Relaxed surfaces of ReIr2 (P63/mmc)

Miller indices refer to the conventional cell with roughly a = 2.7 Å, c = 13.2 Å. A slab's termination, or an adsorbate's site, needn't be the most stable one. Unless it was free, the lattice is the bulk crystal's, which may come from another functional.

A (0001) slab (4 Ir and 2 Re atoms), relaxed in r2SCAN+rVV10:
6
Lattice="2.7307 0 0 -1.3653 2.3648 0 0 0 25.4089" pbc="T T F"
Ir 0 1.577 7.301
Re 0 0 9.39
Ir 0 1.577 11.528
Ir 1.365 0.788 13.881
Re 0 0 16.019
Ir 1.365 0.788 18.108
